Relaxed structures: Fd-3m CoAl2O4(110) on P-4m2 CdZnTe2(100) [zincblende (110)]

2 cells of CoAl2O4(110) on 3 of CdZnTe2(100), with [001] along [011]; the film is strained by −3.1% and −4.9% in the plane and +2.8% along its normal. The learned potential PET-MAD placed the film on the substrate, for up to three pairs of terminations. DFT then relaxed up to 6 Å on each side of the interface, with the rest of the substrate held and the rest of the film rigid, and the same atoms of each slab alone.

The interface (56 Al, 15 Cd, 28 Co, 112 O, 30 Te and 15 Zn atoms), relaxed in r2SCAN+rVV10:
256
Lattice="4.4305 6.3806 0 -8.861 6.3806 0 0 0 56" pbc="T T F"
Te -2.219 4.465 6.621
Te 2.211 4.465 6.621
Te -2.219 10.846 6.621
Cd -4.434 5.92 7.34
Cd -0.004 5.92 7.34
Cd -4.434 12.3 7.34
Zn -2.218 3.23 8.927
Zn 2.213 3.23 8.927
Zn -2.218 9.61 8.927
Te -0.003 1.747 8.986
Te -4.434 8.128 8.986
Te -0.003 8.128 8.986
Cd 0 0 11.191
Te -2.215 4.653 11.191
Te 2.215 4.653 11.191
Cd -4.43 6.381 11.191
Cd 0 6.381 11.191
Te -2.215 11.034 11.191
Te 0 1.727 13.406
Zn -2.215 3.19 13.406
Zn 2.215 3.19 13.406
Te -4.431 8.108 13.406
Te 0 8.108 13.406
Zn -2.215 9.571 13.406
Cd 0 0 15.621
Te -2.215 4.653 15.621
Te 2.215 4.653 15.621
Cd -4.43 6.381 15.621
Cd 0 6.381 15.621
Te -2.215 11.034 15.621
Te 0 1.727 17.836
Zn -2.215 3.19 17.836
Zn 2.215 3.19 17.836
Te -4.431 8.108 17.836
Te 0 8.108 17.836
Zn -2.215 9.571 17.836
Cd 0 0 20.052
Te -2.215 4.653 20.052
Te 2.215 4.653 20.052
Cd -4.43 6.381 20.052
Cd 0 6.381 20.052
Te -2.215 11.034 20.052
Zn -2.2 3.15 22.226
Te -0.01 8.132 22.192
Te -4.431 8.081 22.268
Zn -6.62 9.57 22.288
Zn -2.256 9.59 22.251
Te 0.011 1.703 22.364
Cd 0.118 6.191 24.246
Te -2.183 4.712 24.351
Te -2.377 11.189 24.392
Cd -4.467 6.347 24.489
Te 2.332 4.571 24.582
Cd -0.133 0.238 24.801
Zn -2.403 9.11 25.936
Te 0.039 8.307 26.007
Zn -2.132 3.36 26.55
Zn -6.254 9.512 26.837
Te -4.32 7.736 26.872
Te 0.049 1.887 27.181
O -5.576 10.784 28.223
O -2.958 3.459 28.272
Al 0.468 8.428 28.631
Al -3.933 11.512 28.573
O -6.793 5.926 28.672
O -0.558 6.906 28.789
O -3.124 10.002 29.11
Co -0.951 1.375 29.758
Co -2.295 4.399 29.767
Co -5.865 4.54 29.775
Co -6.806 7.496 29.756
O 1.54 7.598 29.913
Al 2.741 4.377 29.951
O -0.416 4.463 30.038
O 4.056 5.86 30.011
O -0.602 9.12 29.979
O 1.702 2.948 30.073
Al 0.386 6.038 30.055
O -2.837 6.176 30.081
Al -1.672 7.496 30.079
O -4.968 7.624 30.149
Al -4.013 9.019 30.2
O 1.639 5.205 31.098
O -4.876 10.174 31.219
Al 0.52 3.597 31.318
O -2.821 8.306 31.259
Al -3.966 6.706 31.365
O -0.474 6.967 31.355
Al 0.531 8.491 31.441
O -0.552 2.097 31.565
O -2.863 3.59 31.591
O -5.082 5.237 31.557
O -7.329 6.763 31.627
Al -4.05 11.753 31.595
Al 0.509 1.296 32.904
Al -1.707 2.87 32.861
O 1.464 2.895 32.895
O -0.492 4.28 32.876
Al -3.945 4.433 32.877
Al -6.151 6.043 32.879
O -3.015 6.037 32.898
Co 2.001 5.969 32.868
Co -1.125 6.063 32.928
O -4.953 7.46 32.899
O 1.542 7.806 32.898
Co -2.338 9.172 32.917
O -0.454 9.211 32.911
Co -5.514 9.264 32.89
O -2.948 10.986 32.889
O 3.91 6.06 32.975
O -0.56 2.138 34.177
O -2.885 3.568 34.178
O -4.99 5.328 34.177
O -7.316 6.759 34.178
Al 0.493 3.65 34.366
Al -3.938 6.841 34.366
Al 0.493 8.436 34.367
Al -3.938 11.626 34.367
O 1.546 5.164 34.555
O -0.56 6.922 34.555
O -2.884 8.354 34.555
O -4.99 10.112 34.555
Co -1.094 1.322 35.833
O 1.526 3.007 35.834
Co -2.349 4.383 35.833
O -0.464 4.43 35.833
Al 2.708 4.447 35.833
Co -5.524 4.513 35.833
O 3.889 5.887 35.833
Al 0.494 6.044 35.833
O -2.905 6.198 35.834
Co -6.779 7.573 35.833
O -4.894 7.621 35.833
Al -1.723 7.638 35.833
O 1.451 7.658 35.834
O -0.541 9.078 35.833
Al -3.937 9.234 35.833
O -2.98 10.848 35.834
O 1.545 5.163 37.111
O -0.56 6.923 37.11
O -2.885 8.354 37.111
O -4.99 10.113 37.11
Al 0.492 3.65 37.3
Al -3.938 6.84 37.3
Al 0.493 8.436 37.3
Al -3.938 11.626 37.3
O -0.56 2.136 37.489
O -2.884 3.569 37.488
O -4.99 5.327 37.489
O -7.315 6.759 37.488
Al 0.494 1.258 38.766
Al -1.723 2.852 38.766
O 1.451 2.872 38.767
O -0.541 4.292 38.766
Al -3.937 4.449 38.766
Al -6.153 6.043 38.766
Co 2.082 5.978 38.767
O 3.967 6.026 38.766
O -2.98 6.063 38.767
Co -1.094 6.108 38.766
O -4.972 7.482 38.766
O 1.526 7.793 38.767
Co -2.349 9.168 38.767
O -0.464 9.216 38.766
Co -5.524 9.298 38.766
O -2.905 10.983 38.767
O -0.56 2.138 40.043
O -2.885 3.568 40.044
O -4.99 5.328 40.043
O -7.316 6.759 40.044
Al 0.493 3.65 40.233
Al -3.938 6.841 40.233
Al 0.493 8.436 40.233
Al -3.938 11.626 40.233
O 1.546 5.164 40.421
O -0.56 6.922 40.422
O -2.884 8.354 40.421
O -4.99 10.112 40.422
Co -1.094 1.322 41.699
O 1.526 3.007 41.7
Co -2.349 4.383 41.7
O -0.464 4.43 41.699
Al 2.708 4.447 41.7
Co -5.524 4.513 41.699
O 3.889 5.887 41.699
Al 0.494 6.044 41.699
O -2.905 6.198 41.7
Co -6.779 7.573 41.7
O -4.894 7.621 41.699
Al -1.723 7.638 41.7
O 1.451 7.658 41.7
O -0.541 9.078 41.699
Al -3.937 9.234 41.699
O -2.98 10.848 41.7
O 1.545 5.163 42.978
O -0.56 6.923 42.977
O -2.885 8.354 42.978
O -4.99 10.113 42.977
Al 0.492 3.65 43.167
Al -3.938 6.84 43.167
Al 0.493 8.436 43.166
Al -3.938 11.626 43.166
O -0.56 2.136 43.355
O -2.884 3.569 43.355
O -4.99 5.327 43.355
O -7.315 6.759 43.355
Al 0.517 1.267 44.644
Al -1.724 2.873 44.643
O 1.427 2.891 44.63
O -0.518 4.285 44.636
Al -3.913 4.457 44.644
Co 2.065 5.948 44.647
Co -1.14 6.049 44.571
O 3.957 6.026 44.606
Al -6.155 6.063 44.643
O -3.003 6.081 44.63
O -4.949 7.475 44.636
O 1.533 7.775 44.609
Co -2.366 9.139 44.647
Co -5.57 9.239 44.571
O -0.474 9.217 44.606
O -2.898 10.966 44.609
O -0.573 2.122 45.903
O -2.893 3.559 45.941
O -5.003 5.312 45.903
O -7.323 6.75 45.941
Al 0.501 8.453 46.005
Al -3.929 11.643 46.005
Al 0.455 3.616 46.196
Al -3.975 6.807 46.196
O -0.529 6.942 46.165
O -4.96 10.133 46.165
O 1.554 5.173 46.378
O -2.877 8.363 46.378
Al 2.719 4.266 47.445
Al -1.712 7.456 47.445
Co -1.079 1.282 47.464
O 1.562 2.953 47.488
Co -5.51 4.472 47.464
O -0.513 4.474 47.497
O 3.796 5.846 47.507
Al 0.339 6.005 47.454
O -2.868 6.144 47.488
O 1.48 7.551 47.547
O -4.944 7.664 47.497
O -0.634 9.037 47.507
Al -4.092 9.195 47.454
O -2.951 10.741 47.547
Co -2.338 4.385 48.029
Co -6.769 7.575 48.029
O -0.548 6.946 48.813
Al 0.488 8.417 48.775
O -4.979 10.137 48.813
Al -3.942 11.607 48.775
O -3.119 3.357 49.4
O -7.55 6.547 49.4

The strained slab of Fd-3m CoAl2O4(110) alone (56 Al, 28 Co and 112 O atoms), relaxed in r2SCAN+rVV10:
196
Lattice="4.4305 6.3806 0 -8.861 6.3806 0 0 0 34.56" pbc="T T F"
O -3.757 3.787 6.779
O -8.187 6.978 6.779
O -0.609 7.029 7.052
O -5.037 10.22 7.053
Al 0.418 8.498 7.18
Al -4.012 11.69 7.181
O 1.669 7.481 7.948
Co -0.773 1.361 8.04
Co -5.203 4.551 8.041
O -2.763 10.676 7.957
Co -2.381 4.348 8.066
Co -6.811 7.538 8.067
O -0.507 4.48 8.3
Al 0.41 6.026 8.295
O -4.937 7.67 8.301
Al -4.021 9.217 8.297
O 1.572 2.95 8.434
O -2.858 6.139 8.435
Al 2.742 4.257 8.48
Al -1.688 7.446 8.48
O 3.811 5.803 8.573
O -0.619 8.992 8.573
O 1.528 5.159 9.473
O -2.902 8.349 9.473
Al 0.418 3.619 9.665
Al -4.012 6.809 9.666
O -0.429 6.879 9.677
O -4.86 10.069 9.678
O -0.587 2.075 9.912
O -2.891 3.532 9.944
O -5.017 5.265 9.913
O -7.321 6.723 9.945
Al 0.421 8.471 9.961
Al -4.007 11.661 9.96
Al 0.505 1.275 11.232
Al -1.716 2.836 11.222
O 1.43 2.887 11.245
O -0.53 4.263 11.218
Al -3.925 4.465 11.233
Co 2.031 5.933 11.198
Al -6.146 6.026 11.223
O -3 6.077 11.245
O -4.96 7.454 11.218
Co -2.401 9.124 11.198
Co -1.122 6.05 11.294
O 3.933 6.032 11.335
O 1.52 7.775 11.273
Co -5.554 9.24 11.295
O -0.498 9.223 11.336
O -2.909 10.966 11.273
O -0.558 2.135 12.53
O -2.884 3.566 12.531
O -4.989 5.326 12.53
O -7.315 6.756 12.531
Al 0.494 3.648 12.719
Al -3.937 6.839 12.719
Al 0.494 8.434 12.72
Al -3.937 11.624 12.72
O 1.547 5.162 12.908
O -0.559 6.92 12.908
O -2.883 8.352 12.908
O -4.989 10.11 12.908
Co -1.093 1.32 14.186
O 1.527 3.005 14.186
Co -2.347 4.38 14.186
O -0.463 4.428 14.186
Al 2.709 4.445 14.186
Co -5.523 4.511 14.186
O 3.89 5.885 14.186
Al 0.495 6.041 14.185
O -2.903 6.196 14.186
Co -6.778 7.571 14.186
O -4.893 7.619 14.186
Al -1.721 7.636 14.186
O 1.452 7.655 14.186
O -0.54 9.075 14.186
Al -3.935 9.232 14.185
O -2.979 10.846 14.186
O 1.546 5.161 15.464
O -0.558 6.921 15.463
O -2.884 8.352 15.464
O -4.989 10.111 15.463
Al 0.494 3.648 15.653
Al -3.937 6.838 15.653
Al 0.494 8.434 15.652
Al -3.937 11.624 15.652
O -0.558 2.134 15.841
O -2.883 3.567 15.841
O -4.989 5.325 15.841
O -7.314 6.757 15.841
Al 0.495 1.256 17.119
Al -1.722 2.85 17.119
O 1.452 2.87 17.12
O -0.54 4.29 17.119
Al -3.935 4.446 17.119
Al -6.152 6.04 17.119
Co 2.083 5.975 17.119
O 3.968 6.023 17.119
O -2.979 6.06 17.12
Co -1.093 6.106 17.119
O -4.971 7.48 17.119
O 1.527 7.791 17.12
Co -2.347 9.166 17.119
O -0.463 9.214 17.119
Co -5.523 9.296 17.119
O -2.903 10.981 17.12
O -0.558 2.135 18.396
O -2.884 3.566 18.397
O -4.989 5.326 18.396
O -7.315 6.756 18.397
Al 0.494 3.648 18.586
Al -3.937 6.839 18.586
Al 0.494 8.434 18.586
Al -3.937 11.624 18.586
O 1.547 5.162 18.774
O -0.559 6.92 18.775
O -2.883 8.352 18.774
O -4.989 10.11 18.775
Co -1.093 1.32 20.052
O 1.527 3.005 20.053
Co -2.347 4.38 20.052
O -0.463 4.428 20.052
Al 2.709 4.445 20.052
Co -5.523 4.511 20.052
O 3.89 5.885 20.052
Al 0.495 6.041 20.052
O -2.903 6.196 20.053
Co -6.778 7.571 20.052
O -4.893 7.619 20.052
Al -1.721 7.636 20.052
O 1.452 7.655 20.053
O -0.54 9.075 20.052
Al -3.935 9.232 20.052
O -2.979 10.846 20.053
O 1.546 5.161 21.33
O -0.558 6.921 21.329
O -2.884 8.352 21.33
O -4.989 10.111 21.329
Al 0.494 3.648 21.519
Al -3.937 6.838 21.519
Al 0.494 8.434 21.519
Al -3.937 11.624 21.519
O -0.558 2.134 21.708
O -2.883 3.567 21.707
O -4.989 5.325 21.708
O -7.314 6.757 21.707
Co -1.138 6.047 22.923
Co -5.569 9.237 22.923
Al 0.518 1.264 22.997
Al -1.723 2.87 22.996
O 1.428 2.889 22.983
O -0.517 4.283 22.989
Al -3.912 4.455 22.997
Co 2.066 5.946 23
O 3.958 6.024 22.958
Al -6.154 6.061 22.996
O -3.002 6.079 22.983
O -4.948 7.473 22.989
O 1.534 7.773 22.962
Co -2.365 9.136 23
O -0.473 9.214 22.958
O -2.897 10.963 22.962
O -0.572 2.119 24.256
O -2.891 3.557 24.294
O -5.002 5.31 24.256
O -7.322 6.747 24.294
Al 0.503 8.451 24.358
Al -3.928 11.641 24.358
Al 0.456 3.614 24.549
Al -3.974 6.804 24.549
O -0.528 6.94 24.517
O -4.958 10.13 24.517
O 1.555 5.171 24.73
O -2.876 8.361 24.73
Co -1.078 1.28 25.817
O 1.564 2.951 25.841
Al 2.72 4.264 25.797
Co -5.508 4.47 25.817
Al 0.34 6.002 25.806
O -2.867 6.141 25.841
Al -1.711 7.454 25.797
Al -4.091 9.193 25.806
O -0.512 4.472 25.85
O 3.798 5.844 25.859
O 1.481 7.549 25.899
O -4.942 7.662 25.85
O -0.633 9.034 25.859
O -2.949 10.739 25.899
Co -2.337 4.383 26.381
Co -6.768 7.573 26.381
Al 0.49 8.415 27.128
Al -3.941 11.605 27.128
O -0.547 6.944 27.166
O -4.978 10.134 27.166
O -3.118 3.354 27.752
O -7.548 6.545 27.752

The interface (56 Al, 15 Cd, 28 Co, 112 O, 30 Te and 15 Zn atoms), relaxed in r2SCAN+rVV10:
256
Lattice="4.4305 6.3806 0 -8.861 6.3806 0 0 0 56" pbc="T T F"
Te -0.002 1.645 6.545
Te -4.432 8.025 6.545
Te -0.002 8.025 6.545
Zn -2.219 2.778 7.334
Zn -6.649 9.159 7.334
Zn -2.218 9.159 7.334
Cd 0.002 0.088 8.889
Cd -4.429 6.468 8.889
Cd 0.001 6.468 8.889
Te -2.216 4.718 9.059
Te 2.215 4.718 9.059
Te -2.216 11.098 9.059
Te 0 1.727 11.214
Zn -2.215 3.19 11.214
Zn 2.215 3.19 11.214
Te -4.431 8.108 11.214
Te 0 8.108 11.214
Zn -2.215 9.571 11.214
Cd 0 0 13.429
Te -2.215 4.653 13.429
Te 2.215 4.653 13.429
Cd -4.43 6.381 13.429
Cd 0 6.381 13.429
Te -2.215 11.034 13.429
Te 0 1.727 15.644
Zn -2.215 3.19 15.644
Zn 2.215 3.19 15.644
Te -4.431 8.108 15.644
Te 0 8.108 15.644
Zn -2.215 9.571 15.644
Cd 0 0 17.86
Te -2.215 4.653 17.86
Te 2.215 4.653 17.86
Cd -4.43 6.381 17.86
Cd 0 6.381 17.86
Te -2.215 11.034 17.86
Te 0 1.727 20.075
Zn -2.215 3.19 20.075
Zn 2.215 3.19 20.075
Te -4.431 8.108 20.075
Te 0 8.108 20.075
Zn -2.215 9.571 20.075
Te 2.216 4.663 22.226
Cd -0.002 0.004 22.296
Te -2.206 4.665 22.306
Cd -4.433 6.399 22.316
Cd 0.004 6.419 22.309
Te -2.231 11.044 22.283
Zn -6.574 9.469 24.358
Te 0.043 1.748 24.499
Zn -2.144 3.224 24.544
Te -0.068 8.284 24.468
Te -4.417 7.983 24.63
Zn -2.373 9.687 24.557
Cd -0.281 6.041 25.992
Te 2.223 4.922 26.193
Cd -4.422 5.99 26.695
Cd -8.724 6.508 26.738
Te -2.36 10.948 26.851
Te -2.106 4.298 26.963
O -3.529 6.894 28.5
O -6.424 8.863 28.567
Al 2.722 4.232 28.726
O 3.736 5.895 28.792
O -0.846 9.048 28.8
Al -2.06 7.731 28.908
Co -4.853 8.216 29.695
Co 1.057 2.066 29.827
Co -3.429 5.33 29.847
O 1.634 5.147 29.898
O -0.859 6.871 29.946
Co -0.28 5.047 29.976
O -0.828 1.973 30.074
O -2.928 3.506 30.117
O -5.262 5.145 30.14
O -7.326 6.653 30.149
Al 2.757 6.785 30.081
Al 0.346 8.537 30.081
O -5.04 10.189 30.145
Al -1.712 10.013 30.219
Al -4.026 11.71 30.212
O -2.851 8.541 30.276
O 1.501 7.597 31.098
O -2.846 10.899 31.323
Al -1.804 2.82 31.391
O 3.586 5.903 31.408
Al -6.197 6.052 31.443
O -0.75 9.024 31.42
Al 2.632 4.343 31.552
Al -1.868 7.583 31.599
O 1.552 2.877 31.66
O -0.756 4.324 31.668
O -2.877 6.061 31.672
O -5.158 7.549 31.651
O -0.822 2.154 32.941
Co 1.046 6.878 32.917
Al -6.247 8.367 32.946
Co -0.201 0.374 33.021
O -2.759 3.542 32.954
Co -4.637 3.574 33.025
Al 0.391 3.576 32.957
O 1.569 5.038 32.964
Al -1.837 5.171 32.962
O -5.228 5.359 32.978
O -7.187 6.764 32.981
Al -4.049 6.786 32.957
O -0.857 6.788 32.975
O -2.855 8.221 33.033
O -5.299 9.99 33.001
Co -3.404 10.041 32.959
O 1.554 2.868 34.252
O -0.773 4.298 34.251
O -2.877 6.058 34.252
O -5.203 7.489 34.251
Al -1.825 2.785 34.441
Al 2.606 4.381 34.441
Al -6.255 5.976 34.441
Al -1.825 7.571 34.441
O 3.658 5.894 34.63
O 1.552 7.653 34.63
O -0.772 9.085 34.63
O -2.878 10.843 34.63
O -0.868 2.006 35.907
Co 1.017 2.053 35.908
O -2.858 3.429 35.908
Co -0.238 5.114 35.907
O -5.299 5.196 35.907
Co -3.414 5.244 35.908
O 1.648 5.159 35.908
O -7.288 6.619 35.908
Al 2.605 6.773 35.907
O -0.791 6.929 35.907
Co -4.669 8.304 35.907
O -2.783 8.349 35.908
Al 0.391 8.369 35.908
Al -1.826 9.963 35.907
O -5.221 10.119 35.907
Al -4.04 11.559 35.908
O 3.658 5.894 37.185
O 1.553 7.653 37.186
O -0.773 9.084 37.185
O -2.877 10.843 37.186
Al -1.825 2.786 37.375
Al 2.606 4.38 37.374
Al -6.255 5.976 37.375
Al -1.825 7.571 37.374
O 1.552 2.867 37.563
O -0.772 4.299 37.563
O -2.878 6.057 37.563
O -5.203 7.49 37.563
Co -0.238 0.328 38.841
O -0.791 2.144 38.841
Co -4.669 3.518 38.841
O -2.783 3.564 38.841
Al 0.391 3.584 38.841
O 1.573 5.024 38.841
Al -1.826 5.178 38.84
O -5.221 5.334 38.841
O -7.213 6.754 38.841
Al -4.04 6.774 38.841
O -0.868 6.791 38.841
Co 1.017 6.839 38.841
O -2.858 8.214 38.841
Al -6.257 8.368 38.84
O -5.299 9.981 38.841
Co -3.414 10.029 38.841
O 1.554 2.868 40.119
O -0.773 4.298 40.118
O -2.877 6.058 40.119
O -5.203 7.489 40.118
Al -1.825 2.785 40.307
Al 2.606 4.381 40.308
Al -6.255 5.976 40.307
Al -1.825 7.571 40.308
O 3.658 5.894 40.496
O 1.552 7.653 40.496
O -0.772 9.085 40.496
O -2.878 10.843 40.496
O -0.868 2.006 41.774
Co 1.017 2.053 41.774
O -2.858 3.429 41.775
Co -0.238 5.114 41.774
O -5.299 5.196 41.774
Co -3.414 5.244 41.774
O 1.648 5.159 41.775
O -7.288 6.619 41.775
Al 2.605 6.773 41.774
O -0.791 6.929 41.774
Co -4.669 8.304 41.774
O -2.783 8.349 41.775
Al 0.391 8.369 41.774
Al -1.826 9.963 41.774
O -5.221 10.119 41.774
Al -4.04 11.559 41.774
O 3.658 5.894 43.051
O 1.553 7.653 43.052
O -0.773 9.084 43.051
O -2.877 10.843 43.052
Al -1.825 2.786 43.241
Al 2.606 4.38 43.241
Al -6.255 5.976 43.241
Al -1.825 7.571 43.241
O 1.552 2.867 43.429
O -0.772 4.299 43.43
O -2.878 6.057 43.429
O -5.203 7.49 43.43
Co -0.192 0.387 44.645
Co -4.623 3.577 44.645
O -0.814 2.151 44.711
O -2.759 3.545 44.705
Al 0.392 3.563 44.718
O 1.566 5.041 44.683
Al -1.849 5.169 44.718
O -5.244 5.341 44.711
O -7.19 6.736 44.705
Al -4.038 6.753 44.718
O -0.858 6.79 44.68
Co 1.034 6.868 44.722
O -2.865 8.232 44.683
Al -6.279 8.36 44.718
O -5.289 9.98 44.68
Co -3.397 10.059 44.722
O 1.56 2.877 46.016
O -0.759 4.314 45.978
O -2.87 6.067 46.016
O -5.189 7.505 45.978
Al 2.597 4.363 46.08
Al -1.833 7.554 46.08
O 3.628 5.874 46.239
O -0.803 9.065 46.239
Al -1.787 2.82 46.271
Al -6.218 6.01 46.271
O 1.545 7.644 46.452
O -2.886 10.834 46.452
Co -0.253 5.154 47.539
Al 2.76 6.812 47.528
Co -4.683 8.344 47.539
Al 0.38 8.551 47.519
Al -1.671 10.002 47.528
Al -4.051 11.741 47.519
O -0.819 1.962 47.572
O -2.894 3.482 47.563
O -5.249 5.152 47.572
O 1.619 5.265 47.621
O -7.325 6.673 47.563
O -0.698 6.97 47.581
O -2.812 8.456 47.621
O -5.128 10.161 47.581
Co 1.006 2.051 48.103
Co -3.424 5.242 48.103
Al 2.61 4.4 48.85
Al -1.82 7.59 48.85
O 3.647 5.87 48.888
O -0.784 9.06 48.888
O 1.787 3.079 49.474
O -2.643 6.27 49.474
